Relaxed structures: P-3m1 ZrS2(0001) on C2/m AlNbO4(20-1)

7 cells of ZrS2(0001) on 3 of AlNbO4(20-1), with [11-20] along [010]; the film is strained by +2.1% and −0.7% in the plane and −0.3% along its normal. The learned potential PET-MAD placed the film on the substrate, for up to three pairs of terminations. DFT then relaxed up to 6 Å on each side of the interface, with the rest of the substrate held and the rest of the film rigid, and the same atoms of each slab alone.

The interface (24 Al, 24 Nb, 96 O, 56 S and 28 Zr atoms), relaxed in r2SCAN+rVV10:
228
Lattice="3.7549 0 0 -1.8774 22.1509 0 0 0 57.6" pbc="T T F"
O 0.001 5.112 6.79
O 1.878 12.496 6.79
O 0.001 19.879 6.79
Nb 1.879 5.038 7.51
Nb 0.001 12.422 7.51
Nb 1.879 19.805 7.51
O 1.877 3.496 8.406
O 0 10.88 8.406
O 1.877 18.263 8.406
O 1.874 6.371 8.671
O -0.003 13.755 8.671
O 1.874 21.138 8.671
O 0 1.669 9.339
O 1.877 9.052 9.339
O 0 16.436 9.339
Al 1.877 2.072 9.559
Al 0 9.456 9.559
Al 1.877 16.839 9.559
Al 0.001 0.053 10.239
Al 1.879 7.437 10.239
Al 0.001 14.821 10.239
O 1.878 0.377 10.438
O 0 7.761 10.438
O 1.878 15.144 10.438
O 1.877 2.94 11.147
O 0 10.323 11.147
O 1.877 17.707 11.147
O 1.877 5.833 11.192
O -0.001 13.217 11.192
O 1.877 20.6 11.192
O 0 0.974 12.03
O 1.877 8.357 12.03
O 0 15.741 12.03
Nb 1.878 4.42 12.288
Nb 0 11.804 12.288
Nb 1.878 19.187 12.288
Nb 1.877 1.071 12.579
Nb 0 8.455 12.579
Nb 1.877 15.838 12.579
O 0 4.503 12.849
O 1.877 11.887 12.849
O 0 19.27 12.849
O 1.877 2.557 13.705
O 0 7.04 13.676
O 0 9.941 13.705
O 1.877 14.423 13.676
O 1.877 17.324 13.705
O 0 21.807 13.676
O 1.877 5.062 14.378
O 0 12.446 14.378
O 1.877 19.829 14.378
Al 0 5.431 14.555
Al 1.877 12.815 14.555
Al 0 20.198 14.555
Al 1.877 3.363 15.362
Al 0 10.747 15.362
Al 1.877 18.131 15.362
O 0 3.732 15.539
O 1.877 11.116 15.539
O 0 18.499 15.539
O 1.877 1.754 16.241
O 0 6.237 16.212
O 0 9.138 16.241
O 1.877 13.621 16.212
O 1.877 16.522 16.241
O 0 21.004 16.212
O 1.877 4.29 17.069
O 0 11.674 17.069
O 1.877 19.058 17.069
Nb 1.877 0.342 17.345
Nb 0 7.725 17.345
Nb 1.877 15.109 17.345
Nb 0 4.408 17.622
Nb 1.877 11.792 17.622
Nb 0 19.175 17.622
O 0 0.459 17.897
O 1.877 7.843 17.897
O 0 15.226 17.897
O 0 2.995 18.726
O 1.877 10.379 18.726
O 0 17.762 18.726
O 0 5.896 18.755
O 1.877 13.28 18.755
O 0 20.663 18.755
O 1.877 1.018 19.428
O 0 8.401 19.428
O 1.877 15.785 19.428
Al 0 1.386 19.604
Al 1.877 8.77 19.604
Al 0 16.154 19.604
Al 0 6.702 20.412
Al 1.877 14.086 20.412
Al 0 21.47 20.412
O 1.877 7.071 20.588
O 0 14.455 20.588
O 1.877 21.839 20.588
O 0 2.193 21.261
O 0 5.094 21.29
O 1.877 9.576 21.261
O 1.877 12.477 21.29
O 0 16.96 21.261
O 0 19.861 21.29
O 1.878 0.245 22.115
O -0.002 7.629 22.115
O 1.877 15.014 22.113
Nb -0.019 3.682 22.395
Nb 1.884 11.064 22.391
Nb 0.008 18.45 22.393
Nb 0 0.346 22.668
Nb 1.875 7.725 22.668
Nb 0 15.113 22.664
O 1.858 3.785 22.938
O 0.006 11.165 22.934
O 1.887 18.557 22.937
O -0.006 13.687 23.742
O -0.018 1.823 23.82
O 1.867 6.303 23.75
O 1.879 9.2 23.822
O 0.012 16.591 23.815
O 1.89 21.078 23.756
O -0.029 4.383 24.512
O 1.885 11.762 24.502
O 0.014 19.155 24.508
Al 1.847 4.71 24.722
Al 0.011 12.085 24.702
Al 1.89 19.483 24.718
Al -0.033 2.686 25.413
Al 1.876 10.068 25.41
Al 0.026 17.462 25.401
O 1.845 3.098 25.631
O -0.004 10.479 25.623
O 1.906 17.869 25.625
O 0.125 13.155 26.249
O 1.797 5.787 26.27
O 1.815 20.541 26.28
O 0.102 16.035 26.542
O -0.066 1.266 26.567
O 1.828 8.662 26.582
Nb 0.158 14.481 27.415
Nb 1.786 7.103 27.455
Nb 1.791 21.865 27.453
O -0.106 6.995 28.117
O 2.062 14.402 28.076
O -0.103 21.806 28.116
S 1.276 20.694 30.548
S 1.248 1.702 30.557
S 3.124 4.87 30.552
S 1.278 8.062 30.567
S -0.659 11.254 30.623
S -0.66 17.493 30.6
S 1.163 14.341 30.736
Zr 3.138 0.676 32.003
Zr 1.247 3.827 31.967
Zr 3.131 6.992 31.994
Zr 1.231 10.169 32.014
Zr -0.622 19.647 31.974
Zr 1.205 16.495 32.073
Zr -0.692 13.323 32.157
S 3.124 2.794 33.416
S 1.258 5.952 33.41
S -0.635 9.1 33.431
S 1.249 18.654 33.436
S -0.619 21.771 33.414
S 1.192 12.231 33.538
S -0.683 15.483 33.524
S 1.228 1.757 36.44
S 3.106 4.921 36.44
S 1.228 8.085 36.44
S -0.649 11.25 36.44
S 1.228 14.414 36.44
S -0.649 17.579 36.44
S 1.228 20.743 36.44
Zr 3.108 0.715 37.869
Zr 1.231 3.879 37.869
Zr 3.108 7.043 37.869
Zr 1.231 10.208 37.869
Zr -0.647 13.372 37.869
Zr 1.231 16.537 37.869
Zr -0.647 19.701 37.869
S 3.105 2.833 39.298
S 1.228 5.998 39.298
S -0.65 9.162 39.298
S 1.228 12.326 39.298
S -0.65 15.491 39.298
S 1.228 18.655 39.298
S -0.65 21.82 39.298
S 1.228 1.757 42.281
S 3.106 4.921 42.281
S 1.228 8.085 42.281
S -0.649 11.25 42.281
S 1.228 14.414 42.281
S -0.649 17.579 42.281
S 1.228 20.743 42.281
Zr 3.108 0.715 43.71
Zr 1.231 3.879 43.71
Zr 3.108 7.043 43.71
Zr 1.231 10.208 43.71
Zr -0.647 13.372 43.71
Zr 1.231 16.537 43.71
Zr -0.647 19.701 43.71
S 3.105 2.833 45.139
S 1.228 5.998 45.139
S -0.65 9.162 45.139
S 1.228 12.326 45.139
S -0.65 15.491 45.139
S 1.228 18.655 45.139
S -0.65 21.82 45.139
S 1.224 1.802 48.066
S 3.101 4.967 48.066
S 1.224 8.131 48.066
S -0.653 11.296 48.066
S 1.224 14.46 48.066
S -0.653 17.624 48.066
S 1.224 20.789 48.066
Zr 3.102 0.756 49.491
Zr 1.224 3.92 49.491
Zr 3.102 7.085 49.491
Zr 1.224 10.249 49.491
Zr -0.653 13.414 49.491
Zr 1.224 16.578 49.491
Zr -0.653 19.742 49.491
S 3.099 2.882 50.919
S 1.222 6.047 50.919
S -0.655 9.211 50.919
S 1.222 12.376 50.919
S -0.655 15.54 50.919
S 1.222 18.704 50.919
S -0.656 21.869 50.919

The strained slab of P-3m1 ZrS2(0001) alone (56 S and 28 Zr atoms), relaxed in r2SCAN+rVV10:
84
Lattice="3.7549 0 0 -1.8774 22.1509 0 0 0 33.6" pbc="T T F"
S 1.217 1.711 6.673
S 3.095 4.878 6.673
S 1.217 8.04 6.672
S -0.659 11.207 6.671
S 1.218 14.368 6.673
S -0.66 17.534 6.671
S 1.217 20.698 6.674
Zr 3.093 0.667 8.102
Zr 1.215 3.831 8.098
Zr 3.092 6.997 8.103
Zr 1.217 10.16 8.094
Zr -0.658 13.325 8.104
Zr 1.217 16.488 8.098
Zr -0.66 19.653 8.102
S 3.095 2.795 9.524
S 1.217 5.959 9.526
S -0.66 9.126 9.523
S 1.218 12.286 9.525
S -0.66 15.453 9.524
S 1.217 18.615 9.525
S -0.66 21.781 9.526
S 1.22 1.762 12.45
S 3.097 4.927 12.45
S 1.22 8.091 12.45
S -0.658 11.256 12.45
S 1.22 14.42 12.45
S -0.658 17.584 12.45
S 1.22 20.749 12.45
Zr 3.099 0.721 13.88
Zr 1.222 3.885 13.88
Zr 3.099 7.049 13.88
Zr 1.222 10.214 13.88
Zr -0.655 13.378 13.88
Zr 1.222 16.543 13.88
Zr -0.655 19.707 13.88
S 3.096 2.839 15.309
S 1.219 6.004 15.309
S -0.658 9.168 15.309
S 1.219 12.332 15.309
S -0.658 15.497 15.309
S 1.219 18.661 15.309
S -0.658 21.826 15.309
S 1.22 1.762 18.291
S 3.097 4.927 18.291
S 1.22 8.091 18.291
S -0.658 11.256 18.291
S 1.22 14.42 18.291
S -0.658 17.584 18.291
S 1.22 20.749 18.291
Zr 3.099 0.721 19.721
Zr 1.222 3.885 19.721
Zr 3.099 7.049 19.721
Zr 1.222 10.214 19.721
Zr -0.655 13.378 19.721
Zr 1.222 16.543 19.721
Zr -0.655 19.707 19.721
S 3.096 2.839 21.15
S 1.219 6.004 21.15
S -0.658 9.168 21.15
S 1.219 12.332 21.15
S -0.658 15.497 21.15
S 1.219 18.661 21.15
S -0.658 21.826 21.15
S 1.215 1.808 24.077
S 3.093 4.973 24.077
S 1.215 8.137 24.077
S -0.662 11.301 24.077
S 1.215 14.466 24.077
S -0.662 17.63 24.077
S 1.215 20.795 24.077
Zr 3.093 0.762 25.502
Zr 1.216 3.926 25.502
Zr 3.093 7.091 25.502
Zr 1.216 10.255 25.502
Zr -0.662 13.419 25.502
Zr 1.216 16.584 25.502
Zr -0.662 19.748 25.502
S 3.091 2.888 26.929
S 1.213 6.053 26.929
S -0.664 9.217 26.929
S 1.213 12.382 26.929
S -0.664 15.546 26.929
S 1.213 18.71 26.929
S -0.664 21.875 26.929
